Relaxed structures from a DFT study of W on In's site next to a vacancy of Ga in InGaZnO4 (P2/m); Ga and Zn ordered in rows, on the In site with 6 O at a mean 2.19 Å

They can include metastable forms, forms that only their symmetry keeps from distorting, and reference structures, such as a clean host or a free molecule. Many lattices were held, and may come from another functional. Learned potentials proposed many of the starting structures, and made any amorphous part.

A supercell with the defect (23 Ga, 23 In, 96 O, 1 W and 24 Zn atoms, charge +2, net moment 2 μB), relaxed in HSE06:
167
Lattice="-6.6269 -7.6318 8.5523 -6.6422 7.5823 -8.6074 -3.3892 -9.5682 -8.6349" pbc="T T T"
O -9.979 -1.949 -14.963
O -13.322 -5.805 -12.829
O -6.707 -5.8 -12.819
O -8.391 -2.933 -12.824
O -10.008 -0.091 -12.799
O -10.02 -5.763 -12.692
O -11.646 -2.948 -12.673
O -8.288 2.799 -12.66
In -8.348 0.868 -11.772
In -11.673 -4.848 -11.654
In -8.368 -4.83 -11.731
In -10.022 -1.989 -11.664
O -11.683 -6.768 -10.667
O -6.741 -3.898 -10.681
O -8.33 -1.018 -10.733
O -8.369 -6.732 -10.625
O -9.978 -3.892 -10.534
Ga -8.379 -6.729 -8.774
Zn -8.302 -1.086 -8.758
Ga -13.345 -9.583 -8.657
Zn -10.045 -9.543 -8.715
Ga -14.982 -6.767 -8.656
Zn -11.658 -6.731 -8.675
Zn -6.689 -3.899 -8.691
Ga -6.758 -9.553 -8.578
Zn -5.037 -6.714 -8.65
Ga -10.021 -3.898 -8.593
Ga -11.657 -1.023 -8.6
Ga -5.001 -1.076 -8.517
O -13.381 -7.724 -8.437
O -10.026 -2.013 -8.406
O -6.737 3.96 -8.386
O -6.821 -7.652 -8.329
O -8.408 -4.916 -8.319
O -11.619 -4.795 -8.309
O -4.974 -4.776 -8.299
O -6.618 -1.961 -8.312
O -9.897 -7.618 -8.214
O -8.46 0.799 -8.234
O -6.737 -9.608 -6.464
O -11.683 -1.018 -6.501
O -5.041 -0.948 -6.521
O -8.316 4.687 -6.475
O -13.385 -9.593 -6.386
O -14.995 -6.793 -6.386
O -11.623 -6.693 -6.393
O -10.05 -3.893 -6.415
O -3.406 -3.85 -6.415
O -9.888 1.89 -6.351
O -4.963 -6.662 -6.343
O -13.225 -3.836 -6.29
O -6.607 -3.808 -6.322
O -8.243 -0.948 -6.325
O -6.684 1.831 -6.269
O -4.938 4.757 -6.321
Ga -14.989 -10.545 -6.224
Ga -8.346 -10.514 -6.161
O -9.966 -9.51 -6.213
Zn -11.68 -10.552 -6.115
Zn -6.681 -7.668 -6.069
Ga -10.05 -7.645 -6.085
Ga -3.353 -7.647 -6.137
Ga -11.632 -4.833 -6.089
Zn -8.333 -4.809 -6.061
Ga -4.996 -4.784 -6.108
Zn -9.97 -1.934 -6.094
Ga -6.646 -1.927 -6.119
Ga -8.262 0.937 -6.086
Zn -5.033 -10.526 -6.047
Zn -13.285 -7.67 -5.999
Zn -3.331 -1.922 -6.019
Zn -5.023 0.953 -5.961
Zn -6.638 3.737 -6.04
O -8.448 -6.781 -5.901
O -8.323 -10.542 -4.223
O -5.001 -4.795 -4.168
O -13.285 -1.923 -4.241
O -6.629 -1.92 -4.188
O -8.342 0.901 -4.155
O -10.003 -13.391 -4.109
O -11.646 -10.577 -4.115
O -6.562 -7.699 -4.076
O -11.619 -4.949 -4.137
O -9.967 -1.903 -4.103
O -11.599 0.934 -4.084
O -13.075 -7.583 -3.951
O -10.332 -7.587 -3.989
O -8.314 -4.731 -4.044
O -3.32 -1.902 -4.039
O -4.947 0.914 -4.018
In -8.31 -6.729 -3.336
In -13.355 -9.652 -3.232
In -9.986 -9.641 -3.178
In -13.267 -3.839 -3.232
In -11.672 -12.476 -3.091
In -8.342 -12.451 -3.122
In -6.668 -9.578 -3.063
In -9.992 -3.805 -3.143
In -3.337 -3.832 -3.063
In -11.631 -0.973 -3.091
In -8.309 -0.986 -3.068
In -6.662 1.867 -3.122
In -3.307 1.875 -3.057
In -4.999 -6.701 -3.033
In -6.652 -3.835 -3.04
In -4.988 -0.977 -3.003
In -1.676 -0.953 -3.032
In -9.958 1.869 -3.047
W -11.63 -6.816 -2.563
O -8.405 -8.579 -2.19
O -10.109 -5.779 -2.181
O -11.707 -14.385 -2.089
O -6.721 -11.491 -2.079
O -11.743 -8.671 -2.07
O -13.072 -5.839 -2.137
O -3.313 -5.76 -2.077
O -11.674 -2.924 -2.113
O -8.354 -14.334 -1.979
O -9.992 -11.499 -1.997
O -6.694 -5.764 -1.996
O -8.33 -2.867 -1.951
O -5.006 -2.895 -2.038
O -1.642 -2.892 -1.953
O -6.676 -0.019 -2.046
O -4.997 -8.621 -1.927
O -9.966 -0.046 -1.945
O -3.335 0.005 -1.887
O -11.395 -6.957 -0.526
Zn -8.336 -8.6 -0.186
Ga -9.995 -11.515 -0.053
Zn -6.672 -11.471 -0.1
Ga -6.679 -5.755 -0.056
Zn -3.379 -5.68 -0.101
Zn -11.584 -2.861 -0.138
Zn -9.953 -5.745 -0.007
Ga -8.318 -2.883 -0.01
Zn -5.027 -2.857 -0.048
Ga -1.766 -2.794 -0.028
O -10.019 -9.645 0.103
O -8.384 -12.478 0.21
O -5.063 -6.707 0.154
O -6.721 -3.875 0.166
O -9.92 -3.818 0.248
O -8.351 -0.985 0.24
O -1.756 -0.94 0.199
O -9.938 -15.247 0.288
O -6.639 -9.53 0.276
O -8.26 -6.685 0.265
O -3.31 -3.769 0.302
O -11.538 -0.939 0.314
O -4.982 -0.91 0.357
O -6.697 -5.768 2.139
O -8.35 -2.926 2.123
O -8.266 -8.571 2.235
O -9.94 -5.74 2.176
O -4.913 -2.837 2.275
Ga -6.644 -9.525 2.414
Ga -8.285 -6.7 2.432
Ga -9.951 -3.838 2.439
Zn -8.321 -12.416 2.484
Zn -4.981 -6.663 2.537
Zn -6.637 -3.839 2.54
Ga -3.291 -3.811 2.473
O -8.307 -6.692 4.376
In -6.634 -5.732 5.52
O -6.661 -7.643 6.53
Zn -6.634 -7.623 8.52
